Relaxed point defects in Nd28O41C2 (P3)

Each is one defect in a periodic cell, named by the atoms that it adds and removes. Nearby atoms may have rearranged, and its site needn't be the most stable one. Unless it was free, the lattice is the bulk crystal's, which may come from another functional.

One Nd vacancy (C2Nd27O41, net moment 1 μB), relaxed in r2SCAN:
70
Lattice="5.1283 8.8825 0 5.1283 -8.8825 0 0 17.7651 -12.1558" pbc="T T T"
O 10.135 17.738 -12.14
O 5.883 22.85 -12.051
O 4.402 12.678 -12.048
O 2.898 20.303 -12.032
O 5.825 16.907 -11.002
Nd 5.152 14.727 -10.772
Nd 8.078 17.338 -10.844
Nd 2.241 12.263 -10.595
Nd 8.781 13.498 -10.594
Nd 1.433 15.984 -10.625
Nd 4.324 18.633 -10.606
Nd 5.816 10.958 -10.55
O 2.127 18.12 -10.029
O 5.187 20.7 -10.005
O 6.528 13.098 -9.873
O 3.085 14.43 -9.862
O 9.398 15.697 -9.88
O 3.598 10.419 -9.826
O 4.321 18.627 -8.325
O 6.541 7.113 -8.24
O 2.232 8.195 -8.211
O 5.861 10.919 -8.169
O 2.223 12.339 -8.208
O 8.842 13.418 -8.196
C 6.466 16.254 -8.026
C 5.541 15.376 -7.914
Nd 5.199 2.819 -7.604
Nd 7.384 9.211 -7.612
Nd 4.409 6.648 -7.518
Nd 3.632 10.635 -7.464
Nd 6.689 12.971 -7.511
Nd 2.94 14.451 -7.507
O 4.747 8.754 -6.21
O 4.43 12.686 -6.15
O 5.839 5.141 -6.046
O 2.283 6.096 -6.024
O 8.388 7.618 -5.968
O 1.636 10.399 -6.004
O 8.012 11.375 -6.035
Nd 4.303 0.778 -4.584
Nd 2.845 8.498 -4.58
Nd 5.124 14.819 -4.588
Nd 7.286 3.369 -4.543
Nd 3.665 4.581 -4.532
Nd 6.531 7.146 -4.545
Nd 5.854 11.02 -4.474
O 5.786 -0.859 -3.956
O 5.106 2.869 -3.909
O 1.43 4.231 -3.886
O 8.08 5.516 -3.926
O 4.251 6.753 -3.922
O 7.245 9.303 -3.874
O 3.67 10.563 -3.888
O 7.303 3.414 -2.189
O 3.697 4.567 -2.177
O 6.486 7.151 -2.192
O 5.133 -2.964 -2.064
O 7.956 -0.43 -2.069
O 4.341 0.803 -2.076
O 0.723 2.112 -2.098
Nd 2.123 0.347 -1.466
Nd 8.746 1.715 -1.508
Nd 5.167 2.908 -1.478
Nd 1.508 4.204 -1.481
Nd 8.007 5.536 -1.528
Nd 4.306 6.714 -1.548
Nd 5.78 -0.857 -1.421
O 3.321 -1.397 -0.084
O 7.502 -2.817 -0.023
O 6.771 1.544 -0.039
